Relaxed structures from a DFT study of an O vacancy holding one H in amorphous In-Zn oxide (In:Zn = 1:5)

They can include metastable forms and reference structures, such as a clean host or a free molecule. Learned potentials proposed many of the starting structures, and made any amorphous part.

A periodic cell (HIn12O77Zn60, charge +1), relaxed in r2SCAN:
150
Lattice="12.1805 0 0 0 12.1805 0 0 0 12.1805" pbc="T T T"
Zn 1.198 11.933 0.245
O 4.859 10.446 0.278
O 9.451 1.373 0.426
O 0.903 1.736 0.735
Zn 5.015 2.641 0.722
Zn 9.05 9.098 0.923
O 8.719 7.156 1.008
Zn 6.59 10.794 0.97
In 1.233 4.165 1.194
O 1.06 6.292 1.22
Zn 10.684 6.938 1.241
O 4.284 0.887 1.253
Zn 7.742 1.042 1.265
O 11.197 3.865 1.305
Zn 2.979 6.599 1.262
O 11.118 8.961 1.422
In 11.096 1.728 1.473
Zn 7.707 4.42 1.478
O 6.748 2.662 1.628
O 3.358 3.537 1.552
O 6.107 5.648 1.637
O 4.041 8.195 1.604
Zn 1.003 8.959 1.619
O 1.793 10.783 1.67
Zn 3.665 10.158 1.763
O 7.357 9.279 1.938
Zn 2.667 1.719 1.983
Zn 7.064 7.299 2.132
O 6.82 12.01 2.642
Zn 4.7 4.658 2.674
O 9.6 11.425 2.653
Zn 4.981 0.26 3.104
Zn 10.489 4.373 3.129
O 10.816 6.328 3.078
Zn 10.911 10.043 3.115
O 3.351 5.9 3.22
O 8.54 4.133 3.283
O 1.018 4.28 3.323
Zn 0.599 6.327 3.278
O 1.616 8.13 3.323
O 10.898 1.912 3.512
Zn 7.077 2.577 3.527
Zn 3.658 7.802 3.5
Zn 1.866 11.317 3.536
O 1.859 1.109 3.611
In 7.957 10.437 3.635
O 3.867 10.823 3.632
O 7.452 6.907 4.049
Zn 9.635 0.55 4.086
O 5.767 3.943 4.15
Zn 9.429 7.119 4.155
O 9.55 9.087 4.246
O 0.298 10.411 4.274
In 0.489 2.624 4.487
Zn 7.309 5.074 4.598
Zn 2.453 5.003 4.71
O 4.808 1.145 4.869
O 8.024 1.624 4.915
O 4.525 8.114 5.148
O 11.049 4.051 5.17
O 6.728 9.938 5.238
Zn 6.476 7.915 5.348
In 1.005 8.529 5.285
Zn 4.714 10.162 5.272
O 0.882 6.37 5.376
O 2.534 3.075 5.552
Zn 4.625 3.318 5.558
In 2.778 0.942 5.669
In 9.376 3.013 5.724
O 9.972 11.711 5.662
Zn 6.359 0.976 6.051
O 0.487 1.308 6.119
O 9.789 6.92 6.124
In 12.034 11.462 6.08
Zn 9.891 8.944 6.157
O 8.056 4.513 6.387
O 3.817 5.088 6.364
In 11.493 5.606 6.563
Zn 3.871 6.987 6.58
O 11.805 9.186 6.695
O 2.312 8.213 7.018
O 5.608 2.57 7.12
O 6.919 7.731 7.242
Zn 7.216 9.9 7.168
O 4.461 10.283 7.202
Zn 2.642 10.96 7.212
H 2.977 8.897 7.25
Zn 2.409 3.96 7.389
O 7.103 12.027 7.406
O 9.98 2.12 7.527
In 9.222 0.006 7.578
Zn 12.024 2.225 7.725
O 0.53 4.115 7.72
In 8.431 6.279 7.75
O 3.127 0.753 7.816
Zn 7.186 3.42 7.801
O 9.126 9.865 7.792
O 11.309 11.688 8.06
Zn 4.955 4.914 8.217
O 10.512 5.681 8.446
Zn 11.021 9.857 8.43
O 4.336 6.723 8.481
Zn 5.421 11.295 8.549
Zn 4.489 1.903 8.643
Zn 1.041 8.409 8.678
O 6.809 5.123 8.825
O 1.71 10.308 8.825
O 3.611 3.658 8.928
In 5.824 7.963 9.187
O 6.661 9.855 9.183
Zn 1.996 0.176 9.298
O 0.543 1.436 9.411
Zn 9.625 2.432 9.536
O 7.689 2.538 9.477
Zn 0.062 4.842 9.512
O 1.205 6.604 9.582
O 9.322 0.393 9.741
O 8.573 7.421 9.653
Zn 10.505 7.057 9.838
O 11.527 8.686 9.758
Zn 8.48 9.425 9.757
Zn 11.37 0.091 9.885
O 5.264 0.55 9.868
Zn 3.084 6.95 9.97
Zn 7.225 0.765 10.17
O 3.937 8.686 10.297
O 11.007 3.421 10.392
Zn 7.009 4.014 10.524
Zn 2.46 9.868 10.659
Zn 3.318 4.161 10.81
Zn 0.497 2.454 11.004
O 2.58 11.822 11.06
O 1.433 4.102 11.24
O 6.21 7.298 11.216
O 5.247 3.792 11.36
Zn 8.1 6.692 11.412
O 9.4 9.884 11.388
Zn 0.749 6.916 11.508
O 3.5 6.002 11.647
O 11.024 6.306 11.58
Zn 11.495 9.605 11.568
O 11.619 11.593 11.645
Zn 4.441 12.15 11.598
Zn 9.39 11.825 11.689
Zn 10.252 4.465 11.85
O 8.299 4.72 11.81
O 1.207 8.824 11.836
O 7.326 12.061 11.89
Zn 5.387 5.696 12.017
Zn 4.889 8.546 12.003

A periodic cell (HIn12O77Zn60, charge +1), relaxed in HSE06:
150
Lattice="12.1805 0 0 0 12.1805 0 0 0 12.1805" pbc="T T T"
Zn 1.185 11.927 0.239
O 4.861 10.447 0.281
O 9.472 1.353 0.45
O 0.889 1.727 0.736
Zn 5.016 2.65 0.746
Zn 9.049 9.098 0.917
O 8.718 7.159 0.999
Zn 6.586 10.805 0.974
In 1.236 4.173 1.205
O 1.057 6.287 1.225
Zn 10.68 6.947 1.243
O 4.278 0.893 1.252
Zn 7.748 1.035 1.267
O 11.204 3.875 1.301
Zn 2.97 6.606 1.261
O 11.111 8.964 1.431
In 11.102 1.758 1.474
Zn 7.692 4.417 1.473
O 6.755 2.652 1.638
O 3.353 3.544 1.566
O 6.101 5.654 1.639
O 4.028 8.198 1.602
Zn 0.987 8.97 1.62
O 1.785 10.785 1.672
Zn 3.657 10.16 1.759
O 7.36 9.281 1.933
Zn 2.659 1.724 1.977
Zn 7.083 7.294 2.14
O 6.815 12.002 2.648
Zn 4.702 4.679 2.694
O 9.574 11.413 2.681
Zn 4.977 0.254 3.11
Zn 10.49 4.374 3.135
O 10.813 6.326 3.079
Zn 10.893 10.041 3.133
O 3.333 5.899 3.226
O 8.54 4.142 3.275
O 1.007 4.267 3.327
Zn 0.594 6.328 3.279
O 1.605 8.137 3.332
O 10.912 1.911 3.501
Zn 7.087 2.601 3.537
Zn 3.642 7.799 3.5
Zn 1.865 11.313 3.541
O 1.863 1.11 3.615
In 7.944 10.423 3.627
O 3.869 10.814 3.628
Zn 9.643 0.554 4.089
O 7.455 6.902 4.056
O 5.769 3.952 4.163
Zn 9.432 7.121 4.163
O 9.535 9.085 4.258
O 0.29 10.407 4.281
In 0.491 2.613 4.479
Zn 7.324 5.069 4.606
Zn 2.441 4.994 4.717
O 4.807 1.141 4.879
O 8.042 1.644 4.921
O 4.535 8.1 5.138
O 11.042 4.039 5.176
O 6.736 9.936 5.234
In 0.998 8.531 5.282
Zn 4.718 10.146 5.267
O 0.863 6.376 5.375
Zn 6.486 7.92 5.355
O 2.544 3.068 5.554
Zn 4.627 3.308 5.564
In 2.776 0.941 5.667
In 9.383 3.012 5.747
O 9.996 11.733 5.671
Zn 6.37 0.983 6.055
O 0.479 1.323 6.11
O 9.786 6.908 6.13
In 12.047 11.478 6.072
Zn 9.901 8.931 6.16
O 8.073 4.508 6.398
O 3.808 5.088 6.368
In 11.486 5.6 6.548
Zn 3.87 6.987 6.578
O 11.813 9.171 6.69
O 2.312 8.217 6.997
O 5.617 2.571 7.126
O 6.927 7.722 7.25
H 2.972 8.897 7.232
Zn 7.225 9.906 7.167
O 4.462 10.282 7.196
Zn 2.647 10.958 7.21
Zn 2.414 3.955 7.394
O 7.125 12.027 7.405
O 9.978 2.116 7.532
In 9.239 0.001 7.576
Zn 12.029 2.226 7.724
O 0.531 4.119 7.706
O 3.124 0.753 7.813
Zn 7.192 3.418 7.812
In 8.431 6.278 7.752
O 9.135 9.867 7.788
O 11.324 11.692 8.046
Zn 4.95 4.92 8.218
O 10.523 5.692 8.428
Zn 11.035 9.864 8.408
O 4.346 6.733 8.477
Zn 5.425 11.287 8.549
Zn 4.486 1.9 8.638
Zn 1.034 8.404 8.66
O 6.811 5.115 8.819
O 1.709 10.301 8.819
O 3.616 3.661 8.937
In 5.818 7.97 9.186
O 6.662 9.843 9.174
Zn 1.99 0.17 9.292
O 0.543 1.441 9.417
Zn 9.625 2.425 9.535
O 7.691 2.535 9.49
Zn 0.043 4.853 9.483
O 1.209 6.607 9.582
O 8.58 7.406 9.646
O 9.334 0.39 9.732
O 11.524 8.692 9.742
Zn 8.484 9.409 9.744
Zn 10.51 7.065 9.83
Zn 11.373 0.097 9.873
O 5.263 0.542 9.866
Zn 3.091 6.952 9.966
Zn 7.222 0.761 10.173
O 3.935 8.692 10.29
O 11.007 3.431 10.385
Zn 7.007 4.009 10.526
Zn 2.445 9.864 10.651
Zn 3.323 4.162 10.824
Zn 0.497 2.47 11.004
O 2.569 11.817 11.057
O 6.203 7.301 11.203
O 1.446 4.096 11.272
O 5.251 3.798 11.376
Zn 8.091 6.689 11.408
O 9.394 9.875 11.38
Zn 0.746 6.913 11.507
O 3.498 6.011 11.646
O 11.022 6.315 11.576
Zn 11.489 9.599 11.555
O 11.617 11.579 11.624
Zn 4.424 12.142 11.598
Zn 9.401 11.822 11.68
Zn 10.257 4.477 11.841
O 8.298 4.72 11.81
O 1.199 8.819 11.837
O 7.344 12.061 11.893
Zn 5.381 5.704 12.02
Zn 4.875 8.55 11.997
